Relaxed surfaces of HfO2 (Pbcn)

Miller indices refer to the conventional cell with roughly a = 4.8 Å, b = 5.8 Å, c = 5.3 Å. A slab's termination, or an adsorbate's site, needn't be the most stable one. Unless it was free, the lattice is the bulk crystal's, which may come from another functional.

A (110) slab with F added as an adsorbate (1 F, 8 Hf and 16 O atoms, net moment 1 μB), relaxed in r2SCAN with the first 12 atoms held:
25
Lattice="5.2228 0 0 0 7.5505 0 0 0 21.2082" pbc="T T F"
O 0.239 0.282 6.314
O 2.373 4.058 6.314
O 2.985 1.157 6.939
O 4.849 4.932 6.939
Hf 3.833 3.007 7.062
Hf 4.001 6.783 7.062
O 0.451 2.616 7.934
O 2.161 6.392 7.934
Hf 1.258 0.759 7.96
Hf 1.354 4.534 7.96
O 3.056 3.486 8.796
O 4.778 7.261 8.796
O 2.096 0.856 9.948
O 0.396 4.654 9.89
Hf 3.769 7.434 10.59
Hf 3.878 3.638 10.756
O 2.995 5.569 10.76
O 4.657 1.759 10.858
Hf 1.142 5.159 11.639
O 2.162 3.219 11.746
O 0.313 7.005 11.7
Hf 1.138 1.463 11.943
O 2.683 0.1 12.434
O 4.904 4.122 12.37
F 0.545 1.58 13.74

A (110) slab (8 Hf and 16 O atoms), relaxed in r2SCAN with the first 12 atoms held:
24
Lattice="5.2228 0 0 0 7.5505 0 0 0 21.2082" pbc="T T F"
O 0.239 0.282 6.314
O 2.373 4.058 6.314
O 2.985 1.157 6.939
O 4.849 4.932 6.939
Hf 3.833 3.007 7.062
Hf 4.001 6.783 7.062
O 0.451 2.616 7.934
O 2.161 6.392 7.934
Hf 1.258 0.759 7.96
Hf 1.354 4.534 7.96
O 3.056 3.486 8.796
O 4.778 7.261 8.796
O 2.165 0.881 9.912
O 0.443 4.655 9.913
Hf 3.962 3.608 10.75
Hf 3.866 7.383 10.749
O 4.77 1.751 10.773
O 3.059 5.526 10.774
Hf 1.387 1.36 11.645
Hf 1.219 5.135 11.646
O 2.234 3.21 11.77
O 0.371 6.986 11.768
O 2.848 0.309 12.393
O 4.98 4.086 12.395
